Relaxed structures: Cu2AlBS4

Biaxial strain was applied to Cu2AlBS4 in the (001) plane. Positive strain is tensile. The atoms and the rest of the lattice relaxed, so that the only stress is the imposed one.

Cu2AlBS4 (I-4), relaxed in HISS (our DFT code):
{"group": "I-4", "cell": {"a": 5.157, "c": 9.769}, "sites": [["Al", "2b", 0, 0, 0.5], ["B", "2c", 0, 0.5, 0.25], ["Cu", "2a", 0, 0, 0], ["Cu", "2d", 0, 0.5, 0.75], ["S", "8g", 0.213, 0.2802, 0.3639]]}

Cu2AlBS4 (I-4), relaxed in optB88-vdW (CP2K):
{"group": "I-4", "cell": {"a": 5.189, "c": 9.871}, "sites": [["Al", "2b", 0, 0, 0.5], ["B", "2c", 0, 0.5, 0.25], ["Cu", "2a", 0, 0, 0], ["Cu", "2d", 0, 0.5, 0.75], ["S", "8g", 0.2157, 0.279, 0.364]]}

Cu2AlBS4 (I-4), -0.8% biaxial strain in the (001) plane, relaxed in HSE06 (our DFT code):
{"group": "I-4", "cell": {"a": 5.126, "c": 9.89}, "sites": [["Al", "2b", 0, 0, 0.5], ["B", "2c", 0, 0.5, 0.25], ["Cu", "2a", 0, 0, 0], ["Cu", "2d", 0, 0.5, 0.75], ["S", "8g", 0.2151, 0.28, 0.3635]]}

Cu2AlBS4 (I-4), -0.8% biaxial strain in the (001) plane, relaxed in PBEsol (our DFT code):
{"group": "I-4", "cell": {"a": 5.03, "c": 9.942}, "sites": [["Al", "2b", 0, 0, 0.5], ["B", "2c", 0, 0.5, 0.25], ["Cu", "2a", 0, 0, 0], ["Cu", "2d", 0, 0.5, 0.75], ["S", "8g", 0.2198, 0.7231, 0.1371]]}

Cu2AlBS4 (I-4), -0.8% biaxial strain in the (001) plane, relaxed in r2SCAN (our DFT code):
{"group": "I-4", "cell": {"a": 5.081, "c": 9.936}, "sites": [["Al", "2b", 0, 0, 0.5], ["B", "2c", 0, 0.5, 0.25], ["Cu", "2a", 0, 0, 0], ["Cu", "2d", 0, 0.5, 0.75], ["S", "8g", 0.2199, 0.2791, 0.3636]]}

Cu2AlBS4 (I-4), -0.8% biaxial strain in the (001) plane, relaxed in HISS (our DFT code):
{"group": "I-4", "cell": {"a": 5.116, "c": 9.852}, "sites": [["Al", "2b", 0, 0, 0.5], ["B", "2c", 0, 0.5, 0.25], ["Cu", "2a", 0, 0, 0], ["Cu", "2d", 0, 0.5, 0.75], ["S", "8g", 0.2138, 0.2798, 0.3637]]}

Cu2AlBS4 (I-4), +0.8% biaxial strain in the (001) plane, relaxed in HSE06 (our DFT code):
{"group": "I-4", "cell": {"a": 5.209, "c": 9.72}, "sites": [["Al", "2b", 0, 0, 0.5], ["B", "2c", 0, 0.5, 0.25], ["Cu", "2a", 0, 0, 0], ["Cu", "2d", 0, 0.5, 0.75], ["S", "8g", 0.2134, 0.2806, 0.364]]}

Cu2AlBS4 (I-4), +0.8% biaxial strain in the (001) plane, relaxed in PBEsol (our DFT code):
{"group": "I-4", "cell": {"a": 5.111, "c": 9.766}, "sites": [["Al", "2b", 0, 0, 0.5], ["B", "2c", 0, 0.5, 0.25], ["Cu", "2a", 0, 0, 0], ["Cu", "2d", 0, 0.5, 0.75], ["S", "8g", 0.2192, 0.722, 0.1368]]}

Cu2AlBS4 (I-4), +0.8% biaxial strain in the (001) plane, relaxed in r2SCAN (our DFT code):
{"group": "I-4", "cell": {"a": 5.163, "c": 9.765}, "sites": [["Al", "2b", 0, 0, 0.5], ["B", "2c", 0, 0.5, 0.25], ["Cu", "2a", 0, 0, 0], ["Cu", "2d", 0, 0.5, 0.75], ["S", "8g", 0.2184, 0.2798, 0.364]]}

Cu2AlBS4 (I-4), +0.8% biaxial strain in the (001) plane, relaxed in HISS (our DFT code):
{"group": "I-4", "cell": {"a": 5.198, "c": 9.684}, "sites": [["Al", "2b", 0, 0, 0.5], ["B", "2c", 0, 0.5, 0.25], ["Cu", "2a", 0, 0, 0], ["Cu", "2d", 0, 0.5, 0.75], ["S", "8g", 0.2121, 0.2805, 0.3641]]}

Cu2AlBS4 (I-4), +1.6% biaxial strain in the (001) plane, relaxed in HSE06 (our DFT code):
{"group": "I-4", "cell": {"a": 5.25, "c": 9.633}, "sites": [["Al", "2b", 0, 0, 0.5], ["B", "2c", 0, 0.5, 0.25], ["Cu", "2a", 0, 0, 0], ["Cu", "2d", 0, 0.5, 0.75], ["S", "8g", 0.2125, 0.281, 0.3642]]}

Cu2AlBS4 (I-4), +1.6% biaxial strain in the (001) plane, relaxed in PBEsol (our DFT code):
{"group": "I-4", "cell": {"a": 5.152, "c": 9.677}, "sites": [["Al", "2b", 0, 0, 0.5], ["B", "2c", 0, 0.5, 0.25], ["Cu", "2a", 0, 0, 0], ["Cu", "2d", 0, 0.5, 0.75], ["S", "8g", 0.2189, 0.7214, 0.1366]]}

Cu2AlBS4 (I-4), +1.6% biaxial strain in the (001) plane, relaxed in r2SCAN (our DFT code):
{"group": "I-4", "cell": {"a": 5.204, "c": 9.679}, "sites": [["Al", "2b", 0, 0, 0.5], ["B", "2c", 0, 0.5, 0.25], ["Cu", "2a", 0, 0, 0], ["Cu", "2d", 0, 0.5, 0.75], ["S", "8g", 0.2177, 0.2801, 0.3642]]}

Cu2AlBS4 (I-4), +1.6% biaxial strain in the (001) plane, relaxed in HISS (our DFT code):
{"group": "I-4", "cell": {"a": 5.239, "c": 9.599}, "sites": [["Al", "2b", 0, 0, 0.5], ["B", "2c", 0, 0.5, 0.25], ["Cu", "2a", 0, 0, 0], ["Cu", "2d", 0, 0.5, 0.75], ["S", "8g", 0.2111, 0.2809, 0.3643]]}

Cu2AlBS4 (I-4), +1.6% biaxial strain in the (001) plane, relaxed in optB88-vdW (CP2K):
{"group": "I-4", "cell": {"a": 5.272, "c": 9.695}, "sites": [["Al", "2b", 0, 0, 0.5], ["B", "2c", 0, 0.5, 0.25], ["Cu", "2a", 0, 0, 0], ["Cu", "2d", 0, 0.5, 0.75], ["S", "8g", 0.2141, 0.2797, 0.3644]]}

Cu2AlBS4 (I-4), +1.6% biaxial strain in the (001) plane, other dimensions held, relaxed in HSE06 (our DFT code):
{"group": "I-4", "cell": {"a": 5.25, "c": 9.806}, "sites": [["Al", "2b", 0, 0, 0.5], ["B", "2c", 0, 0.5, 0.25], ["Cu", "2a", 0, 0, 0], ["Cu", "2d", 0, 0.5, 0.75], ["S", "8g", 0.212, 0.2807, 0.364]]}

Cu2AlBS4 (I-4), +1.6% biaxial strain in the (001) plane, other dimensions held, relaxed in PBEsol (our DFT code):
{"group": "I-4", "cell": {"a": 5.152, "c": 9.855}, "sites": [["Al", "2b", 0, 0, 0.5], ["B", "2c", 0, 0.5, 0.25], ["Cu", "2a", 0, 0, 0], ["Cu", "2d", 0, 0.5, 0.75], ["S", "8g", 0.2191, 0.7212, 0.1368]]}

Cu2AlBS4 (I-4), +1.6% biaxial strain in the (001) plane, other dimensions held, relaxed in r2SCAN (our DFT code):
{"group": "I-4", "cell": {"a": 5.204, "c": 9.851}, "sites": [["Al", "2b", 0, 0, 0.5], ["B", "2c", 0, 0.5, 0.25], ["Cu", "2a", 0, 0, 0], ["Cu", "2d", 0, 0.5, 0.75], ["S", "8g", 0.2174, 0.2798, 0.364]]}

Cu2AlBS4 (I-4), +1.6% biaxial strain in the (001) plane, other dimensions held, relaxed in HISS (our DFT code):
{"group": "I-4", "cell": {"a": 5.239, "c": 9.768}, "sites": [["Al", "2b", 0, 0, 0.5], ["B", "2c", 0, 0.5, 0.25], ["Cu", "2a", 0, 0, 0], ["Cu", "2d", 0, 0.5, 0.75], ["S", "8g", 0.2106, 0.2806, 0.3641]]}
